Relaxed surfaces of Sr7Nb6O21 (R-3)

Miller indices refer to the conventional cell with roughly a = 5.7 Å, c = 48.4 Å. A slab's termination, or an adsorbate's site, needn't be the most stable one. Unless it was free, the lattice is the bulk crystal's, which may come from another functional.

A (0001) slab with OH added as an adsorbate (1 H, 6 Nb, 22 O and 7 Sr atoms), relaxed in RPBE with the first 25 atoms held:
36
Lattice="5.7619 0 0 -2.8809 4.9899 0 0 0 30.5679" pbc="T T F"
Sr 0 0 6.904
O -1.168 2.14 7.078
O 1.611 2.909 7.078
O -0.444 4.931 7.078
Nb 0 3.327 7.902
Sr 2.881 1.663 8.94
O 0.271 1.653 9.402
O -1.585 3.928 9.402
O 1.314 4.399 9.402
Nb 0 0 10.479
Sr 0 3.327 11.51
O 1.485 0.702 11.723
O 4.411 0.935 11.723
O 2.746 3.353 11.723
Nb 2.881 1.663 12.866
Sr 0 0 14.034
O 2.881 0 14.034
O -1.44 2.495 14.034
O 1.44 2.495 14.034
Nb 0 3.327 15.202
O 0.135 1.637 16.345
O -1.531 4.055 16.345
O 1.396 4.288 16.345
Sr 2.881 1.663 16.558
Nb 0 0 17.589
O 1.587 0.591 18.518
O 4.457 1.079 18.519
O 2.599 3.32 18.519
Sr -0.001 3.326 19.33
Nb 2.881 1.662 20.183
O 3.48 0.108 20.96
O 1.235 1.92 20.959
O 3.927 2.958 20.962
Sr 5.76 0 22.152
O -0.023 0.069 24.369
H -0.03 0.093 25.334

A (11-23) slab (24 Nb, 84 O and 28 Sr atoms), relaxed in r2SCAN with the first 56 atoms held:
136
Lattice="9.8361 0 0 -1.6394 16.4241 0 0 0 28.5903" pbc="T T F"
Sr 0 10.139 12.052
O 4.941 10.44 12.336
Nb 3.279 11.474 12.286
O 0.634 3.221 12.415
O 5.946 3.228 12.375
O 1.666 12.722 12.381
O 2.154 5.514 12.508
O 7.678 5.516 12.5
Sr 6.557 12.546 12.475
Nb 0 13.812 12.697
Sr 3.279 14.951 12.897
O 8.197 14.951 12.897
Nb 6.557 16.091 13.097
Sr 1.639 0.933 13.319
O 0.519 7.963 13.293
O 6.043 7.964 13.285
O 6.531 0.757 13.412
O 2.25 10.25 13.418
O 7.562 10.257 13.378
Nb 4.918 2.005 13.507
O 3.255 3.038 13.458
Sr 8.197 3.34 13.741
Nb 1.639 4.437 13.934
O 3.979 12.449 13.938
O -0.727 12.441 13.983
Sr 4.918 5.818 14.176
O 3.274 7.809 14.171
O 0.82 14.706 14.295
O 5.738 14.706 14.295
O 0.005 5.179 14.42
Sr 8.197 7.17 14.414
O 4.006 0.547 14.607
O 9.136 0.539 14.652
Nb 1.639 8.551 14.656
Sr 4.918 9.648 14.849
O 0.023 9.949 15.133
Nb 8.197 10.983 15.083
O 1.028 2.737 15.172
O 5.552 2.73 15.212
O 6.584 12.231 15.178
O 2.76 5.025 15.297
O 7.072 5.023 15.305
Sr 1.639 12.055 15.271
Nb 4.918 13.321 15.493
O 3.279 14.461 15.693
Sr 8.197 14.461 15.693
Nb 1.639 15.6 15.894
Sr 6.557 0.442 16.116
O 1.125 7.474 16.082
O 5.437 7.472 16.09
O 1.613 0.266 16.209
O 2.644 9.766 16.175
O 7.168 9.759 16.215
Nb 0 1.514 16.304
O 8.173 2.548 16.254
Sr 3.279 2.849 16.538
O 2.683 9.616 7.995
O -0.068 8.496 8.118
O 7.106 10.728 8.274
O 3.958 13.107 8.639
Sr 7.506 8.145 8.822
Nb 1.183 9.462 8.986
Sr 4.561 10.734 9.008
O 0.7 15.481 9.023
O 0.05 11.123 9.295
O 4.176 1.669 9.474
Nb 7.977 11.806 9.455
O 6.737 13.316 9.57
O 7.578 5.914 9.754
Sr 1.614 13.211 9.76
Nb 4.841 14.163 9.856
O 0.851 4.096 9.952
O 3.326 15.414 10.146
Nb 3.269 0.193 10.159
Sr 8.291 15.451 10.264
O 5.538 8.696 10.354
O 1.522 1.358 10.502
O 7.953 3.258 10.544
O 1.419 8.332 10.487
O 2.61 10.851 10.582
Sr 6.441 1.21 10.654
Nb 0.03 2.656 10.721
Sr 3.235 3.592 10.894
O 7.342 10.869 10.912
Nb 6.787 4.878 11.031
O -0.79 13.074 10.997
O 4.986 5.442 11.08
Sr 0.034 6.371 11.2
O 8.183 8.366 11.273
O 4.33 12.967 11.331
O 5.767 15.238 11.487
Sr 3.49 7.695 11.619
O 0.849 15.314 11.663
O 8.947 1.033 11.818
Nb 6.568 9.137 11.891
O 4.18 0.981 11.976
O -0.793 12.083 16.558
Nb 6.522 3.875 16.716
O 4.195 12.008 16.851
Sr -0.226 5.213 16.969
O 5.8 14.277 16.983
O 0.906 14.178 17.108
O 8.892 0.05 17.315
O 4.918 4.655 17.293
Sr 3.234 6.604 17.386
O 4.118 0.005 17.515
O 8.109 7.512 17.501
Nb 6.32 8.108 17.562
O 5.738 2.165 17.655
Sr 0.022 9.264 17.659
Nb 3.225 10.312 17.876
O 0.682 2.199 17.966
Sr 6.586 11.831 18.044
O 1.841 4.705 18.102
O 5.14 9.746 18.072
O 1.802 11.663 18.149
O 7.561 4.299 18.232
Nb -0.044 12.661 18.289
Sr 3.409 14.043 18.344
O 8.293 14.001 18.449
O 2.396 8.888 18.643
O 5.53 7.073 18.836
Nb 6.607 15.085 18.828
Sr -0.057 16.296 18.762
O -0.907 11.221 19.045
O 4.804 16.214 18.963
Nb 5.106 1.183 19.108
O 3.2 1.945 19.222
O 5.678 13.634 19.523
Sr 8.493 2.122 19.55
Nb 2.056 3.555 19.597
Sr 5.569 4.809 19.8
O 7.533 16.221 19.974
O 5.947 2.29 20.302
O 3.291 4.527 20.49
O 0.538 3.327 20.551

A (01-15) slab (18 Nb, 63 O and 21 Sr atoms), relaxed in r2SCAN with the first 34 atoms held:
102
Lattice="5.6789 0 0 2.8394 18.1349 0 0 0 28.2027" pbc="T T F"
O 2.839 15.912 12.087
Sr 5.679 15.912 12.087
Sr 2.839 12.992 12.445
O 5.556 13.145 12.493
O 1.241 5.103 12.705
Sr 5.679 10.072 12.803
O 3.067 10.391 12.939
Sr 2.839 7.087 13.129
O 1.513 2.292 13.222
O 4.088 4.829 13.246
Nb 5.679 3.87 13.337
O 5.329 7.608 13.398
O 4.393 2.114 13.573
Nb 2.839 0.927 13.683
O 4.221 17.634 13.744
O 7.014 17.538 13.934
Nb 2.839 16.203 14.072
O 4.259 14.801 14.281
O 7.099 14.801 14.281
Nb 5.679 13.398 14.489
O 7.183 12.063 14.627
O 4.297 11.968 14.817
Nb 2.839 10.539 14.878
O 6.965 9.352 14.988
O 6.029 3.858 15.163
Nb 5.679 7.596 15.224
O 1.591 6.637 15.315
O 4.166 9.174 15.339
Sr 2.839 4.38 15.433
O 2.612 1.075 15.622
Sr 5.679 1.395 15.758
O 4.438 6.363 15.856
O 2.962 16.456 16.068
Sr 5.679 16.609 16.116
O 5.514 17.762 7.78
Sr 2.93 17.99 7.957
O 2.853 15.351 8.142
Sr 5.703 15.341 8.342
O 4.432 7.121 8.512
O 5.778 12.691 8.546
O 1.594 7.097 8.731
Sr 2.779 12.559 8.707
O 4.204 4.268 8.789
Sr 5.917 9.085 8.812
O 2.592 10.088 8.931
Nb 3.068 6.056 9.028
O 4.417 1.513 9.245
O 1.393 1.714 9.365
Nb 5.665 3.234 9.396
O 1.379 4.474 9.407
Nb 2.856 0.362 9.563
O 7.008 16.935 9.908
O 4.167 17.144 10.011
Nb 2.857 15.628 10.113
O 4.401 14.359 10.302
O 7.216 14.114 10.388
Nb 5.675 12.759 10.482
O 4.038 11.669 10.654
O 3.305 6.071 10.85
O 4.494 8.931 10.849
Nb 2.898 9.883 10.771
Sr 5.805 6.578 10.95
O 6.962 11.369 10.918
O 5.382 3.217 11.254
O 1.629 8.607 11.303
Sr 2.822 3.568 11.395
O 2.976 0.621 11.619
Sr 5.672 0.64 11.742
O 5.734 13.615 16.492
Sr 2.828 13.671 16.454
Sr 5.679 10.825 16.846
O 2.685 10.99 16.888
Sr 2.876 7.86 17.19
O 4.061 2.846 17.259
O 6.006 8.188 17.298
Sr 5.565 4.897 17.619
O 4.411 0.072 17.653
O 1.19 2.526 17.717
O 2.404 5.382 17.719
Nb 2.789 1.582 17.8
O 4.481 17.914 17.909
O 6.962 15.491 18.128
Nb 2.861 16.816 18.066
O 4.087 15.185 18.17
Nb 5.706 13.873 18.548
O 4.333 12.495 18.707
O 7.279 12.76 18.733
Nb 2.847 10.993 18.84
O 4.261 9.697 18.945
O 4.354 6.985 19.186
Nb 5.729 8.239 19.153
O 7.003 9.939 19.187
Nb 2.631 5.407 19.544
O 3.102 1.393 19.628
O 1.535 7.212 19.743
Sr 5.456 2.385 19.765
O 4.106 4.366 19.836
Sr 5.773 17.007 19.859
O 2.777 16.863 19.996
O 1.262 4.349 20.055
Sr 2.941 14.304 20.205
O 5.604 14.568 20.348

A (2-1-13) slab (24 Nb, 84 O and 28 Sr atoms), relaxed in r2SCAN with the first 66 atoms held:
136
Lattice="9.8361 0 0 -1.6394 16.4241 0 0 0 29.2798" pbc="T T F"
Sr 4.918 7.781 11.962
O 3.255 4.923 12.233
Nb 1.639 6.401 12.204
O -0.939 14.426 12.276
O 4.191 14.434 12.321
Sr 8.197 5.303 12.397
O 0.005 7.263 12.408
O 2.644 12.175 12.496
O 7.168 12.182 12.536
Nb 4.918 3.969 12.631
Sr 1.639 2.897 12.819
Nb 8.197 1.63 13.042
O 6.531 2.762 12.967
O 0 0.491 13.242
Sr 4.918 0.491 13.242
O 1.125 9.987 13.19
O 5.437 9.989 13.198
O 2.76 7.417 13.285
O 7.072 7.419 13.293
Nb 0 15.775 13.442
O 1.666 14.643 13.516
Sr 6.557 14.509 13.664
O 1.028 5.224 13.947
Nb 3.279 13.437 13.852
O 5.552 5.231 13.987
O 8.192 10.142 14.075
Sr 0 12.103 14.086
O 4.006 2.972 14.162
O 9.136 2.98 14.207
Nb 6.557 11.005 14.279
O 4.941 12.483 14.251
Sr 3.279 9.625 14.521
O 2.459 0.736 14.64
O 7.377 0.736 14.64
Sr 0 8.272 14.759
O 8.173 5.414 15.029
Nb 6.557 6.892 15.001
O -0.727 14.925 15.118
O 3.979 14.917 15.073
Sr 3.279 5.794 15.194
O 4.923 7.754 15.205
O 2.25 12.673 15.333
O 7.562 12.665 15.293
Nb 0 4.46 15.428
Sr 6.557 3.388 15.616
Nb 3.279 2.121 15.838
O 1.613 3.253 15.764
Sr 0 0.982 16.038
O 4.918 0.982 16.038
O 0.519 10.479 15.994
O 6.043 10.478 15.986
O 2.154 7.91 16.09
O 7.678 7.908 16.082
Nb 4.918 16.266 16.238
O 6.584 15.134 16.313
Sr 1.639 15 16.461
Nb 8.197 13.928 16.649
O 5.946 5.715 16.744
O 0.634 5.722 16.784
O 3.274 10.633 16.872
Sr 4.918 12.593 16.883
O 4.218 3.471 17.004
O 8.924 3.463 16.959
O 0.023 12.973 17.047
Nb 1.639 11.496 17.076
Sr 8.197 10.116 17.318
O 8.243 6.809 8.168
O 5.409 5.742 8.441
O 1.032 4.81 8.717
O 4.216 2.239 8.932
Sr 0.621 7.355 8.892
Nb 7.024 5.979 9.219
O 0.701 16.119 9.418
Sr 3.532 4.59 9.539
O 8.104 4.322 9.573
O 3.998 13.72 9.787
Nb 0.16 3.694 9.879
Nb 3.349 1.1 10.105
O 1.568 2.377 10.107
O 7.393 11.365 10.109
Sr 6.486 2.316 10.184
O 0.491 9.415 10.403
O 2.322 6.808 10.521
O 3.315 16.4 10.491
Sr 0.119 0.068 10.607
O 6.954 7.259 10.603
O 6.733 14.192 10.639
Nb 4.917 15.093 10.592
Sr 1.719 14.267 10.883
O 3.24 9.984 11.01
Nb 8.107 12.756 11.005
O 5.834 4.703 11.106
Sr 4.874 11.794 11.247
O 0.206 12.131 11.159
O 8.958 2.454 11.375
O 0.555 4.75 11.387
Nb 1.534 10.525 11.463
O 4.182 2.426 11.569
Sr 8.206 9.11 11.661
O 7.404 0.24 11.83
O 2.458 0.337 11.945
O 7.438 1.274 17.319
O 2.543 1.257 17.476
Sr 4.913 8.758 17.63
O -0.762 15.502 17.64
Nb 1.742 7.375 17.817
O 2.718 13.157 17.915
O 4.192 15.501 17.96
O 3.071 5.802 18.062
Sr 8.229 5.992 18.089
O 7.315 13.258 18.237
Sr 1.497 3.698 18.308
Nb 4.999 5.113 18.265
O 0.029 7.879 18.287
O 6.423 3.76 18.607
Sr 5.02 1.487 18.674
O 6.111 10.717 18.657
O 0.094 1.51 18.822
Nb 8.167 2.654 18.82
O 0.945 11.085 18.764
O 2.783 8.492 18.881
Nb 1.538 0.21 19.088
O 5.659 6.539 19.165
O 1.773 15.601 19.235
Sr 6.535 15.671 19.194
Nb 3.093 14.187 19.427
O 9.119 4.106 19.503
Sr -0.322 13.172 19.744
O 4.988 13.654 19.796
O 7.298 1.461 19.949
Nb 6.047 11.945 20.079
O -0.929 15.556 20.314
Sr 2.622 10.473 20.384
O 2.192 13.089 20.564
O 7.659 12.083 20.883
O 4.811 11.102 21.095

A (11-23) slab (24 Nb, 84 O and 28 Sr atoms), relaxed in r2SCAN with the first 56 atoms held:
136
Lattice="9.8361 0 0 -1.6394 16.4241 0 0 0 28.5903" pbc="T T F"
Sr 0 10.139 12.052
O 4.941 10.44 12.336
Nb 3.279 11.474 12.286
O 0.634 3.221 12.415
O 5.946 3.228 12.375
O 1.666 12.722 12.381
O 2.154 5.514 12.508
O 7.678 5.516 12.5
Sr 6.557 12.546 12.475
Nb 0 13.812 12.697
Sr 3.279 14.951 12.897
O 8.197 14.951 12.897
Nb 6.557 16.091 13.097
Sr 1.639 0.933 13.319
O 0.519 7.963 13.293
O 6.043 7.964 13.285
O 6.531 0.757 13.412
O 2.25 10.25 13.418
O 7.562 10.257 13.378
Nb 4.918 2.005 13.507
O 3.255 3.038 13.458
Sr 8.197 3.34 13.741
Nb 1.639 4.437 13.934
O 3.979 12.449 13.938
O -0.727 12.441 13.983
Sr 4.918 5.818 14.176
O 3.274 7.809 14.171
O 0.82 14.706 14.295
O 5.738 14.706 14.295
O 0.005 5.179 14.42
Sr 8.197 7.17 14.414
O 4.006 0.547 14.607
O 9.136 0.539 14.652
Nb 1.639 8.551 14.656
Sr 4.918 9.648 14.849
O 0.023 9.949 15.133
Nb 8.197 10.983 15.083
O 1.028 2.737 15.172
O 5.552 2.73 15.212
O 6.584 12.231 15.178
O 2.76 5.025 15.297
O 7.072 5.023 15.305
Sr 1.639 12.055 15.271
Nb 4.918 13.321 15.493
O 3.279 14.461 15.693
Sr 8.197 14.461 15.693
Nb 1.639 15.6 15.894
Sr 6.557 0.442 16.116
O 1.125 7.474 16.082
O 5.437 7.472 16.09
O 1.613 0.266 16.209
O 2.644 9.766 16.175
O 7.168 9.759 16.215
Nb 0 1.514 16.304
O 8.173 2.548 16.254
Sr 3.279 2.849 16.538
O -0.181 8.358 7.936
O 2.522 9.702 7.976
O -1.007 13.182 8.286
O 7.029 10.635 8.565
Sr 7.398 8.164 8.745
O 3.875 13.116 8.672
Nb 1.019 9.277 8.908
Sr 4.512 10.724 8.929
O 0.77 15.375 9.031
Nb 8.075 11.966 9.342
Sr 1.454 12.959 9.417
O -0.022 10.829 9.535
O 7.455 6.037 9.792
O 5.603 3.648 9.871
O 1.046 4.083 9.932
O 6.536 13.032 9.938
Nb 4.725 14.171 9.917
Sr 8.129 15.214 10.12
O 3.357 15.522 10.153
Nb 3.142 0.017 10.297
O 1.679 1.344 10.422
O 1.3 8.181 10.406
O 5.393 8.684 10.379
Sr 6.559 1.493 10.638
O 2.692 10.849 10.61
Nb 0.142 2.706 10.712
O 8.235 3.358 10.653
Nb 6.527 4.931 10.947
Sr 3.42 3.803 10.958
O 8.079 8.746 11.094
O -0.923 12.818 11.135
Sr -0.154 6.209 11.167
O 4.265 13.035 11.432
O 4.917 5.767 11.519
O 5.746 15.242 11.519
Sr 3.314 7.682 11.661
O 0.873 15.331 11.702
O 9.035 0.958 11.75
O 4.22 1.134 11.778
Nb 6.422 9.08 11.888
Nb 6.658 3.914 16.678
Sr -0.05 5.252 16.937
O -0.847 11.879 16.877
O 4.205 12.059 16.879
O 5.871 14.258 16.955
O 8.177 7.197 17.096
O 8.906 0.059 17.259
O 4.399 0.612 17.272
O 5 4.33 17.423
Sr 3.428 6.708 17.36
Sr -0.198 9.149 17.641
Nb 6.567 8.031 17.654
O 1.343 14.739 17.809
O 0.629 2.254 17.937
Nb 3.112 10.339 17.868
Nb 0.234 13.16 17.924
O 4.825 9.668 18.024
Sr 6.563 11.526 18.089
O 1.819 11.966 18.111
O 7.681 4.309 18.183
O 1.968 4.844 18.198
O -1.341 14.215 18.299
Sr 3.598 14.007 18.584
O 2.095 9.122 18.732
O 7.472 9.319 18.729
O 4.916 16.218 18.706
O 5.621 6.934 18.798
Nb 6.649 15.159 18.765
Sr 1.64 0.082 19.02
Nb 4.922 0.934 19.131
O 3.211 2.134 19.121
O 5.896 13.645 19.521
Sr 8.549 2.215 19.565
Nb 2.173 3.7 19.683
O 6.035 2.314 19.767
Sr 5.636 4.774 19.818
O 7.539 16.265 19.962
O 2.479 16.084 20.11
O 0.637 3.319 20.582
O 3.393 4.578 20.676

A (10-14) slab (18 Nb, 63 O and 21 Sr atoms), relaxed in r2SCAN with the first 44 atoms held:
102
Lattice="5.6789 0 0 0 17.4553 0 0 0 29.1027" pbc="T T F"
O 0.35 8.161 11.987
Sr 0 3.495 12.114
O 2.962 3.359 12.198
O 1.42 0.924 12.272
O 4.259 0.924 12.272
O 4.393 5.817 12.258
O 4.125 13.486 12.287
O 5.556 15.944 12.347
Sr 2.839 15.808 12.43
O 2.489 11.142 12.558
O 1.326 13.634 12.652
Sr 0 10.596 12.774
Nb 2.839 5.12 13.225
Nb 0 0.159 13.467
Nb 2.839 12.511 13.767
O 4.08 8.974 13.991
Sr 0 6.991 14.235
O 1.381 4.228 14.342
O 2.612 6.68 14.387
O 4.175 4.308 14.539
O 4.43 11.949 14.549
O 0 1.848 14.551
Sr 2.839 1.848 14.551
O 1.249 9.202 14.553
O 1.504 16.843 14.564
O 3.067 14.471 14.716
O 4.297 16.922 14.761
Sr 0 14.159 14.868
O 1.599 12.177 15.111
Nb 2.839 8.64 15.336
Nb 0 3.536 15.636
Nb 2.839 16.031 15.878
Sr 0 10.555 16.329
O 4.353 7.516 16.45
O 3.189 10.009 16.545
Sr 2.839 5.343 16.672
O 1.42 2.771 16.83
O 4.259 2.771 16.83
O 0.122 5.207 16.756
O 1.554 7.664 16.816
O 1.286 15.334 16.845
O 2.717 0.336 16.904
Sr 0 0.2 16.988
O 5.329 12.989 17.116
O 3.317 15.095 7.412
Sr 5.44 14.234 7.747
O 1.474 4.178 7.806
O 5.004 9.275 7.76
Sr 2.753 8.57 8.194
O 4.59 12.07 8.187
O 0.986 16.419 8.228
Nb 0.219 3.398 8.805
Nb 2.572 15.812 8.915
Nb 5.403 10.585 8.96
O 1.613 10.431 9.108
O 1.332 7.107 9.506
O 4.279 2.338 9.802
Sr 2.825 5.072 9.796
O 5.34 4.851 9.89
O 4.589 14.986 9.919
O 1.34 2.379 9.979
O 4.056 7.292 9.953
O 2.99 17.319 10.048
O 1.744 14.622 10.141
Sr 5.564 0.011 10.163
Sr 2.822 12.231 10.264
O 4.323 10.155 10.45
O 0.228 12.379 10.508
Nb 0.002 6.799 10.735
Nb 2.892 1.705 11.04
Nb 5.651 14.032 11.297
Sr 2.887 8.59 11.809
O 1.495 5.664 11.887
O 4.191 15.492 17.221
Sr 2.789 12.528 17.306
Nb 5.635 7.087 17.785
Nb 2.786 1.992 18.077
Nb 0.003 14.349 18.36
O 1.26 10.937 18.615
O 5.316 8.67 18.696
Sr 5.588 3.669 18.948
Sr 2.759 8.927 18.859
O 2.96 3.827 19.044
O 4.522 6.036 19.04
O 4.345 1.286 19.119
O 1.636 6.596 19.149
O 1.632 13.85 19.138
O 0.366 16.303 19.211
O 1.407 1.402 19.323
Sr 2.878 16.085 19.3
O 4.358 14.06 19.602
O 3.992 10.771 19.977
Nb 0.201 10.597 20.148
Nb 2.6 5.354 20.207
Nb 5.49 0.284 20.304
Sr 2.903 12.632 20.938
O 1.049 4.714 20.953
O 0.981 9.128 20.969
Sr 5.63 6.97 21.186
O 0.627 11.939 21.301
O 4.238 16.979 21.319
O 3.429 6.176 21.603

A (01-18) slab (18 Nb, 63 O and 21 Sr atoms), relaxed in r2SCAN with the first 42 atoms held:
102
Lattice="5.6789 0 0 0 20.8252 0 0 0 27.9211" pbc="T T F"
O 0.228 5.957 11.72
Sr 0 8.604 11.786
O 2.717 8.743 11.864
O 0 11.534 12.05
Sr 2.839 11.534 12.05
O 2.962 14.324 12.236
Sr 0 14.463 12.315
O 5.451 17.11 12.381
O 3.189 19.927 12.518
Sr 2.839 17.394 12.581
Sr 0 20.38 12.891
O 4.43 1.787 13.252
Nb 2.839 2.743 13.366
O 4.125 4.51 13.504
Nb 0 5.694 13.647
O 1.599 1.405 13.723
O 4.343 7.236 13.723
O 1.326 4.262 13.81
O 1.458 7.103 13.888
Nb 2.839 8.57 13.869
O 1.42 9.985 13.961
O 4.259 9.985 13.961
O 1.381 12.867 14.033
Nb 0 11.4 14.052
O 1.513 15.708 14.111
O 4.175 12.734 14.198
O 1.241 18.565 14.198
Nb 2.839 14.276 14.274
O 4.393 15.46 14.417
Nb 0 17.227 14.556
O 4.088 18.183 14.669
Sr 2.839 20.415 15.03
Sr 0 2.576 15.341
O 5.329 0.043 15.403
O 3.067 2.86 15.54
Sr 2.839 5.507 15.606
O 5.556 5.646 15.685
Sr 0 8.436 15.871
O 2.839 8.436 15.871
O 0.122 11.227 16.057
Sr 2.839 11.366 16.135
O 2.612 14.013 16.201
O 5.521 6.357 7.72
Sr 5.581 8.766 8.018
O 2.975 9.219 7.954
O 0.008 11.841 8.099
Sr 2.838 11.784 8.312
O 2.698 14.295 8.282
Sr 0.078 14.515 8.516
Sr 2.854 2.761 9.216
Nb 5.669 5.821 9.435
O 1.352 4.541 9.531
O 1.333 7.478 9.745
O 4.371 4.458 9.828
Nb 2.822 8.747 9.78
O 3.829 0.652 9.895
O 4.236 7.391 9.938
O 1.445 10.264 9.969
Nb 0 11.641 10.026
O 4.301 10.192 10.061
O 4.225 13.03 10.157
Nb 2.848 14.605 10.177
O 4.367 15.823 10.183
O 1.388 13.081 10.273
O 4.211 18.667 10.314
O 1.392 15.873 10.371
Nb 5.615 17.504 10.502
O 1.448 18.689 10.547
Nb 2.711 20.296 10.753
O 1.26 0.616 10.888
Sr 0.042 2.962 11.407
Sr 2.819 5.727 11.428
O 2.549 3.133 11.58
O 0.285 16.828 16.349
Sr 0.011 14.24 16.492
Sr 2.787 16.971 16.482
O 1.613 19.355 16.998
Nb 0.186 20.525 17.17
O 1.43 1.291 17.379
Nb 2.926 2.553 17.399
O 1.389 4.034 17.487
O 4.309 1.361 17.573
Nb 5.672 5.311 17.607
O 4.14 4.157 17.713
O 1.429 6.872 17.788
O 4.374 7.018 17.838
O 4.172 9.828 17.824
Nb 2.842 8.226 17.94
O 1.3 9.641 17.872
O 4.313 12.586 17.968
Nb 0.013 11.211 18.13
O 4.117 15.517 18.109
O 4.788 19.391 18.131
O 1.536 12.423 18.165
O 1.442 15.359 18.404
Nb 2.846 14.13 18.509
Sr 5.664 17.2 18.709
Sr 0.022 8.287 19.61
O 2.834 8.525 19.832
Sr 2.923 11.092 19.907
O 5.575 10.75 19.958
O 2.999 13.591 20.209

A (01-15) slab (18 Nb, 63 O and 21 Sr atoms), relaxed in r2SCAN with the first 37 atoms held:
102
Lattice="5.6789 0 0 2.8394 18.1349 0 0 0 28.3488" pbc="T T F"
Sr 2.839 12.992 11.827
O 5.556 13.145 11.875
O 1.241 5.103 12.087
Sr 5.679 10.072 12.185
O 3.067 10.391 12.32
Sr 2.839 7.087 12.51
O 1.513 2.292 12.603
O 4.088 4.829 12.628
Nb 5.679 3.87 12.718
O 5.329 7.608 12.78
O 4.393 2.114 12.955
Nb 2.839 0.927 13.065
O 4.221 17.634 13.126
O 7.014 17.538 13.315
Nb 2.839 16.203 13.454
O 4.259 14.801 13.662
O 7.099 14.801 13.662
Nb 5.679 13.398 13.87
O 7.183 12.063 14.009
O 4.297 11.968 14.198
Nb 2.839 10.539 14.26
O 6.965 9.352 14.37
O 6.029 3.858 14.545
Nb 5.679 7.596 14.606
O 1.591 6.637 14.697
O 4.166 9.174 14.721
Sr 2.839 4.38 14.814
O 2.612 1.075 15.004
Sr 5.679 1.395 15.139
O 4.438 6.363 15.237
O 2.962 16.456 15.45
Sr 5.679 16.609 15.497
Sr 2.839 13.689 15.856
O 5.679 13.689 15.856
Sr 5.679 10.769 16.214
O 2.717 10.922 16.262
O 4.08 2.88 16.474
O 4.386 7.16 7.89
O 5.788 12.103 8.015
O 4.205 4.277 8.216
O 1.55 7.139 8.164
Sr 5.85 9.234 8.199
Sr 2.763 12.42 8.155
Nb 3.027 6.091 8.397
O 2.61 10.034 8.357
O 1.361 4.445 8.726
O 4.339 1.545 8.758
Nb 5.645 3.203 8.79
O 1.425 1.709 8.984
Nb 2.867 0.381 9.154
O 7.025 16.937 9.277
O 4.234 17.091 9.381
O 4.255 14.256 9.513
Nb 2.851 15.728 9.548
O 7.162 14.098 9.649
Nb 5.67 12.75 9.78
O 4.043 11.638 10.118
O 3.269 6.08 10.22
Nb 2.893 9.862 10.199
Sr 5.789 6.596 10.287
O 4.487 8.905 10.272
O 6.995 11.402 10.369
O 5.377 3.274 10.642
Sr 2.811 3.608 10.733
O 1.618 8.61 10.758
O 2.998 0.558 11.054
Sr 5.695 0.679 11.073
Sr 5.693 15.857 11.409
O 2.779 15.845 11.461
Sr 2.854 7.903 16.584
Sr 5.657 4.91 16.841
O 5.909 8.092 16.822
O 4.391 0.096 17.01
Nb 2.853 1.628 17.128
O 1.251 2.603 17.088
O 2.424 5.404 17.148
O 4.47 17.997 17.304
Nb 2.876 16.859 17.437
O 7.026 15.479 17.545
O 4.161 15.291 17.636
Nb 5.686 14.006 17.845
O 4.32 12.532 17.988
O 7.182 12.664 18.077
Nb 2.86 11.182 18.243
O 4.251 9.759 18.288
O 7.091 9.838 18.553
Nb 5.711 8.24 18.803
Nb 2.811 5.36 18.943
O 3.188 1.451 18.968
O 4.38 4.397 18.985
O 4.15 7.099 18.971
Sr 5.662 2.417 19.163
Sr 5.812 17.103 19.208
O 1.509 7.107 19.269
O 2.732 16.891 19.393
Sr 2.87 14.301 19.587
O 1.61 4.26 19.721
O 5.67 14.29 19.805
Sr 5.649 11.447 19.963
O 2.992 11.484 20.197
Sr 2.944 8.837 20.383
O 5.474 9.062 20.545
